Relaxed structures: I41/amd Sn(100) on P63/mmc Pr(0001)

2 cells of Sn(100) on 3 of Pr(0001), with [01-1] along [1-100]; the film is strained by +1.3% and −4.2% in the plane and +1.8% along its normal. The learned potential PET-MAD placed the film on the substrate, for up to three pairs of terminations. DFT then relaxed up to 6 Å on each side of the interface, with the rest of the substrate held and the rest of the film rigid, and the same atoms of each slab alone.

The interface (Pr12Sn16), relaxed in r2SCAN+rVV10:
28
Lattice="0 6.4556 0 -5.5907 -3.2278 0 0 0 33.6" pbc="T T F"
Pr -5.586 -1.082 6.534
Pr -3.722 2.146 6.534
Pr -1.859 5.374 6.534
Pr -3.718 -0.009 9.32
Pr -5.581 3.219 9.32
Pr -1.854 3.219 9.32
Pr -1.922 1.239 12.349
Pr -3.687 -2.121 12.369
Pr -0.135 4.325 12.357
Pr -3.749 0.116 15.21
Pr -0.021 0.087 15.207
Pr -1.888 3.298 15.75
Sn -4.604 -1.496 17.925
Sn -1.851 0.214 17.914
Sn -4.99 1.557 17.914
Sn -2.267 3.152 18.786
Sn -4.776 -1.583 20.913
Sn -2.008 0.131 20.921
Sn -4.357 1.93 20.886
Sn -1.315 3.716 21.322
Sn -4.764 1.708 24.049
Sn -1.969 3.322 24.049
Sn -4.516 -1.374 24.058
Sn -1.721 0.239 24.058
Sn -4.719 -1.483 27.039
Sn -1.923 0.131 27.039
Sn -4.564 1.838 27.03
Sn -1.768 3.452 27.03

The strained slab of I41/amd Sn(100) alone (Sn16), relaxed in r2SCAN+rVV10:
16
Lattice="0 6.4556 0 -5.5907 -3.2278 0 0 0 22.4" pbc="T T F"
Sn -4.942 -1.362 6.716
Sn -2.155 0.256 6.716
Sn -5.019 1.818 6.713
Sn -2.214 3.427 6.712
Sn -5.04 -1.436 9.684
Sn -2.237 0.173 9.685
Sn -4.919 1.89 9.68
Sn -2.132 3.506 9.68
Sn -4.857 -1.322 12.687
Sn -2.062 0.292 12.687
Sn -5.106 1.761 12.679
Sn -2.31 3.374 12.679
Sn -5.06 -1.431 15.669
Sn -2.265 0.183 15.669
Sn -4.905 1.89 15.659
Sn -2.11 3.504 15.659
